Relaxed surfaces of CuPAl2N4 (Pnma)

Miller indices refer to the conventional cell with roughly a = 10.4 Å, b = 6.2 Å, c = 5.0 Å. A slab's termination, or an adsorbate's site, needn't be the most stable one. Unless it was free, the lattice is the bulk crystal's, which may come from another functional.

A (001) slab (24 Al, 12 Cu, 48 N and 12 P atoms), relaxed in r2SCAN:
96
Lattice="6.2815 0 0 0 10.3194 0 0 0 27.7921" pbc="T T F"
N 1.57 4.285 7.233
P 4.711 6.146 7.199
Cu 1.57 1.425 7.295
N 3.378 1.813 7.421
N 6.044 1.813 7.421
Cu 1.57 6.147 7.418
N 4.711 9.764 7.42
Al 3.242 8.771 7.763
Al 6.18 8.771 7.763
P 4.711 1.077 7.882
Al 0.038 3.588 7.869
Al 3.103 3.588 7.869
N 4.711 4.611 7.855
N 3.379 6.963 7.958
N 6.043 6.963 7.958
N 1.57 9.337 8.202
N 4.711 1.058 9.601
Al 0.013 6.8 9.841
Al 3.128 6.8 9.841
N 0.244 3.481 9.865
N 2.896 3.481 9.865
P 1.57 9.452 9.869
Cu 4.711 4.334 10.024
N 1.57 5.847 10.202
Cu 4.711 9.469 10.208
N 1.57 0.684 10.289
Al 3.159 1.703 10.397
Al 6.263 1.703 10.397
N 0.26 8.611 10.43
N 2.881 8.611 10.43
P 1.57 4.22 10.472
N 4.711 6.323 10.703
N 1.57 4.058 12.129
N 3.403 1.738 12.32
N 6.019 1.738 12.32
P 4.711 6.116 12.342
Al 0.001 8.667 12.35
Al 3.14 8.667 12.35
Cu 1.57 6.138 12.493
Cu 1.57 0.896 12.59
N 4.711 9.68 12.552
N 4.711 4.515 12.666
P 4.711 0.957 12.93
Al 3.146 3.501 12.94
Al 6.277 3.501 12.94
N 3.397 6.897 12.963
N 6.025 6.897 12.963
N 1.57 9.22 13.204
N 4.711 1.1 14.588
N 0.256 3.423 14.829
N 2.884 3.423 14.829
Al 0.005 6.819 14.852
Al 3.136 6.819 14.852
P 1.57 9.362 14.862
N 1.57 5.804 15.126
N 1.57 0.64 15.24
Cu 4.711 9.423 15.202
Cu 4.711 4.182 15.299
Al 3.142 1.652 15.442
Al 6.28 1.652 15.442
P 1.57 4.204 15.45
N 0.262 8.581 15.472
N 2.879 8.581 15.472
N 4.711 6.262 15.663
N 1.57 3.996 17.089
P 4.711 6.1 17.32
N 3.401 1.709 17.362
N 6.022 1.709 17.362
Al 0.018 8.616 17.395
Al 3.123 8.616 17.395
N 4.711 9.636 17.503
Cu 1.57 0.85 17.584
N 4.711 4.472 17.59
Cu 1.57 5.986 17.768
P 4.711 0.868 17.924
N 3.385 6.838 17.927
N 6.037 6.838 17.927
Al 3.153 3.519 17.952
Al 6.269 3.519 17.952
N 1.57 9.261 18.191
N 4.711 0.982 19.59
N 0.238 3.356 19.834
N 2.903 3.356 19.834
N 1.57 5.708 19.937
Al 3.179 6.731 19.923
Al 6.244 6.731 19.923
P 1.57 9.242 19.91
Al 0.101 1.549 20.029
Al 3.04 1.549 20.029
N 1.57 0.555 20.373
Cu 4.711 4.173 20.374
N 0.237 8.506 20.371
N 2.904 8.506 20.371
Cu 4.711 8.894 20.497
P 1.57 4.174 20.593
N 4.711 6.034 20.56
